Relaxed crystal structures

Rb2CoS2 (Ibam), relaxed in r2SCAN+rVV10:
{"group": "Ibam", "cell": {"a": 6.878, "b": 13.057, "c": 6.143}, "sites": [["Rb", "8j", 0.1612, 0.352, 0], ["Co", "4a", 0, 0, 0.25], ["S", "8j", 0.175, 0.0965, 0]]}

Rb2CoSe2 (Ibam), relaxed in r2SCAN+rVV10:
{"group": "Ibam", "cell": {"a": 7.095, "b": 13.577, "c": 6.423}, "sites": [["Rb", "8j", 0.1664, 0.3538, 0], ["Co", "4a", 0, 0, 0.25], ["Se", "8j", 0.1782, 0.099, 0]]}

Li2CoS2 (P42/nmc), relaxed in r2SCAN+rVV10:
{"group": "P4_2/nmc", "origin": 1, "cell": {"a": 3.884, "c": 10.822}, "sites": [["Li", "4c", 0, 0, 0.2632], ["Co", "2a", 0, 0, 0], ["S", "4d", 0, 0.5, 0.1179]]}

Na2CoS2 (P42/nmc), relaxed in r2SCAN+rVV10:
{"group": "P4_2/nmc", "origin": 1, "cell": {"a": 4.195, "c": 11.475}, "sites": [["Na", "4c", 0, 0, 0.2658], ["Co", "2a", 0, 0, 0], ["S", "4d", 0, 0.5, 0.0985]]}

K2CoO2 (Cmcm), relaxed in r2SCAN+rVV10:
{"group": "Cmcm", "cell": {"a": 4.144, "b": 12.902, "c": 6.869}, "sites": [["K", "8f", 0, 0.6504, 0.9871], ["Co", "4c", 0, 0.0431, 0.25], ["O", "4a", 0, 0, 0], ["O", "4c", 0, 0.1873, 0.25]]}

K2CoO2 (Pnma), relaxed in r2SCAN+rVV10:
{"group": "Pnma", "cell": {"a": 6.877, "b": 4.159, "c": 12.932}, "sites": [["K", "4c", 0.0109, 0.25, 0.0988], ["K", "4c", 0.4804, 0.25, 0.1044], ["Co", "4c", 0.2589, 0.25, 0.7983], ["O", "4c", 0.253, 0.25, 0.9391], ["O", "4c", 0.4933, 0.25, 0.7401]]}

K2RhO2 (Immm), relaxed in r2SCAN+rVV10:
{"group": "Immm", "cell": {"a": 8.559, "b": 5.947, "c": 3.144}, "sites": [["K", "4f", 0.1727, 0.5, 0], ["Rh", "2a", 0, 0, 0], ["O", "4h", 0, 0.2154, 0.5]]}

Na2CoSe2 (Ibam), relaxed in r2SCAN+rVV10:
{"group": "Ibam", "cell": {"a": 6.457, "b": 11.731, "c": 5.932}, "sites": [["Na", "8j", 0.1636, 0.3594, 0], ["Co", "4a", 0, 0, 0.25], ["Se", "8j", 0.2107, 0.1136, 0]]}

K2CoO2 (Ibam), relaxed in r2SCAN+rVV10:
{"group": "Ibam", "cell": {"a": 5.995, "b": 10.17, "c": 5.34}, "sites": [["K", "8j", 0.1304, 0.3461, 0], ["Co", "4a", 0, 0, 0.25], ["O", "8j", 0.1882, 0.0924, 0]]}

Cs2RhS2 (Ibam), relaxed in r2SCAN+rVV10:
{"group": "Ibam", "cell": {"a": 7.194, "b": 13.654, "c": 6.281}, "sites": [["Cs", "8j", 0.1558, 0.3483, 0], ["Rh", "4a", 0, 0, 0.25], ["S", "8j", 0.1663, 0.0911, 0]]}

K2CoS2 (Ibam), relaxed in r2SCAN+rVV10:
{"group": "Ibam", "cell": {"a": 6.64, "b": 12.521, "c": 6.031}, "sites": [["K", "8j", 0.1629, 0.3532, 0], ["Co", "4a", 0, 0, 0.25], ["S", "8j", 0.1839, 0.1008, 0]]}

Na2CoS2 (Ibam), relaxed in HSE06:
{"group": "Ibam", "cell": {"a": 6.434, "b": 11.081, "c": 5.875}, "sites": [["Na", "8j", 0.147, 0.3563, 0], ["Co", "4a", 0, 0, 0.25], ["S", "8j", 0.2112, 0.1087, 0]]}
